Relaxed structures: Ga2O3

A uniaxial stress strained Ga2O3 along [001]. Positive strain is tensile. The atoms and the rest of the lattice relaxed, so that the only stress is the imposed one.

Ga2O3 (Pbcn), relaxed in r2SCAN+rVV10:
{"group": "Pbcn", "cell": {"a": 7.332, "b": 4.986, "c": 5.098}, "sites": [["Ga", "8d", 0.114, 0.2473, 0.0288], ["O", "4c", 0, 0.0478, 0.75], ["O", "8d", 0.1537, 0.3923, 0.397]]}

Ga2O3 (Pbcn), -2% uniaxial strain along [001], relaxed in HSE06:
{"group": "Pbcn", "cell": {"a": 7.427, "b": 5.0, "c": 5.003}, "sites": [["Ga", "8d", 0.1154, 0.2472, 0.0279], ["O", "4c", 0, 0.0481, 0.75], ["O", "8d", 0.1546, 0.3924, 0.3955]]}

Ga2O3 (Pbcn), -2% uniaxial strain along [001], relaxed in PBEsol:
{"group": "Pbcn", "cell": {"a": 7.427, "b": 5.025, "c": 5.019}, "sites": [["Ga", "8d", 0.1154, 0.2475, 0.0277], ["O", "4c", 0, 0.0475, 0.75], ["O", "8d", 0.1538, 0.3916, 0.3962]]}

Ga2O3 (Pbcn), -2% uniaxial strain along [001], relaxed in r2SCAN:
{"group": "Pbcn", "cell": {"a": 7.424, "b": 5.007, "c": 5.008}, "sites": [["Ga", "8d", 0.1153, 0.2473, 0.0279], ["O", "4c", 0, 0.0484, 0.75], ["O", "8d", 0.1544, 0.3922, 0.3956]]}

Ga2O3 (Pbcn), -2% uniaxial strain along [001], relaxed in r2SCAN+rVV10:
{"group": "Pbcn", "cell": {"a": 7.403, "b": 4.998, "c": 4.996}, "sites": [["Ga", "8d", 0.1154, 0.2473, 0.0281], ["O", "4c", 0, 0.0485, 0.75], ["O", "8d", 0.1543, 0.3921, 0.3958]]}

Ga2O3 (Pbcn), -1% uniaxial strain along [001], relaxed in HSE06:
{"group": "Pbcn", "cell": {"a": 7.387, "b": 4.995, "c": 5.054}, "sites": [["Ga", "8d", 0.1146, 0.2472, 0.0283], ["O", "4c", 0, 0.0476, 0.75], ["O", "8d", 0.1542, 0.3925, 0.3962]]}

Ga2O3 (Pbcn), -1% uniaxial strain along [001], relaxed in PBEsol:
{"group": "Pbcn", "cell": {"a": 7.391, "b": 5.019, "c": 5.071}, "sites": [["Ga", "8d", 0.1147, 0.2475, 0.0281], ["O", "4c", 0, 0.0471, 0.75], ["O", "8d", 0.1535, 0.3918, 0.3967]]}

Ga2O3 (Pbcn), -1% uniaxial strain along [001], relaxed in r2SCAN:
{"group": "Pbcn", "cell": {"a": 7.386, "b": 5.001, "c": 5.059}, "sites": [["Ga", "8d", 0.1146, 0.2473, 0.0283], ["O", "4c", 0, 0.048, 0.75], ["O", "8d", 0.1541, 0.3923, 0.3963]]}

Ga2O3 (Pbcn), -1% uniaxial strain along [001], relaxed in r2SCAN+rVV10:
{"group": "Pbcn", "cell": {"a": 7.367, "b": 4.992, "c": 5.047}, "sites": [["Ga", "8d", 0.1147, 0.2473, 0.0285], ["O", "4c", 0, 0.0482, 0.75], ["O", "8d", 0.154, 0.3922, 0.3963]]}

Ga2O3 (Pbcn), +1% uniaxial strain along [001], relaxed in HSE06:
{"group": "Pbcn", "cell": {"a": 7.314, "b": 4.987, "c": 5.156}, "sites": [["Ga", "8d", 0.113, 0.2472, 0.0287], ["O", "4c", 0, 0.0463, 0.75], ["O", "8d", 0.1536, 0.3928, 0.3984]]}

Ga2O3 (Pbcn), +1% uniaxial strain along [001], relaxed in PBEsol:
{"group": "Pbcn", "cell": {"a": 7.323, "b": 5.008, "c": 5.173}, "sites": [["Ga", "8d", 0.1133, 0.2474, 0.0286], ["O", "4c", 0, 0.0461, 0.75], ["O", "8d", 0.153, 0.3922, 0.3982]]}

Ga2O3 (Pbcn), +1% uniaxial strain along [001], relaxed in r2SCAN:
{"group": "Pbcn", "cell": {"a": 7.316, "b": 4.992, "c": 5.161}, "sites": [["Ga", "8d", 0.1131, 0.2473, 0.0287], ["O", "4c", 0, 0.0468, 0.75], ["O", "8d", 0.1535, 0.3927, 0.3983]]}

Ga2O3 (Pbcn), +1% uniaxial strain along [001], relaxed in r2SCAN+rVV10:
{"group": "Pbcn", "cell": {"a": 7.298, "b": 4.981, "c": 5.149}, "sites": [["Ga", "8d", 0.1133, 0.2472, 0.029], ["O", "4c", 0, 0.0472, 0.75], ["O", "8d", 0.1534, 0.3925, 0.3979]]}

Ga2O3 (Pbcn), +2% uniaxial strain along [001], relaxed in HSE06:
{"group": "Pbcn", "cell": {"a": 7.281, "b": 4.984, "c": 5.207}, "sites": [["Ga", "8d", 0.1123, 0.247, 0.0287], ["O", "4c", 0, 0.0454, 0.75], ["O", "8d", 0.1534, 0.3931, 0.4]]}

Ga2O3 (Pbcn), +2% uniaxial strain along [001], relaxed in PBEsol:
{"group": "Pbcn", "cell": {"a": 7.292, "b": 5.004, "c": 5.224}, "sites": [["Ga", "8d", 0.1127, 0.2472, 0.0287], ["O", "4c", 0, 0.0455, 0.75], ["O", "8d", 0.1528, 0.3924, 0.3994]]}

Ga2O3 (Pbcn), +2% uniaxial strain along [001], relaxed in r2SCAN:
{"group": "Pbcn", "cell": {"a": 7.283, "b": 4.989, "c": 5.213}, "sites": [["Ga", "8d", 0.1123, 0.2471, 0.0287], ["O", "4c", 0, 0.046, 0.75], ["O", "8d", 0.1532, 0.3929, 0.3997]]}

Ga2O3 (Pbcn), +2% uniaxial strain along [001], relaxed in r2SCAN+rVV10:
{"group": "Pbcn", "cell": {"a": 7.267, "b": 4.977, "c": 5.2}, "sites": [["Ga", "8d", 0.1126, 0.2471, 0.0291], ["O", "4c", 0, 0.0466, 0.75], ["O", "8d", 0.1532, 0.3927, 0.3991]]}

Ga2O3 (Pbcn), +2% uniaxial strain along [001], other dimensions held, relaxed in HSE06:
{"group": "Pbcn", "cell": {"a": 7.349, "b": 4.991, "c": 5.207}, "sites": [["Ga", "8d", 0.1126, 0.2469, 0.0284], ["O", "4c", 0, 0.0452, 0.75], ["O", "8d", 0.1537, 0.3933, 0.3998]]}

Ga2O3 (Pbcn), +2% uniaxial strain along [001], other dimensions held, relaxed in PBEsol:
{"group": "Pbcn", "cell": {"a": 7.356, "b": 5.013, "c": 5.224}, "sites": [["Ga", "8d", 0.1129, 0.2471, 0.0284], ["O", "4c", 0, 0.0452, 0.75], ["O", "8d", 0.1531, 0.3925, 0.3993]]}

Ga2O3 (Pbcn), +2% uniaxial strain along [001], other dimensions held, relaxed in r2SCAN:
{"group": "Pbcn", "cell": {"a": 7.35, "b": 4.996, "c": 5.213}, "sites": [["Ga", "8d", 0.1127, 0.247, 0.0284], ["O", "4c", 0, 0.0458, 0.75], ["O", "8d", 0.1535, 0.3931, 0.3995]]}

Ga2O3 (Pbcn), +2% uniaxial strain along [001], other dimensions held, relaxed in r2SCAN+rVV10:
{"group": "Pbcn", "cell": {"a": 7.332, "b": 4.986, "c": 5.2}, "sites": [["Ga", "8d", 0.1129, 0.247, 0.0287], ["O", "4c", 0, 0.0464, 0.75], ["O", "8d", 0.1535, 0.3929, 0.3989]]}
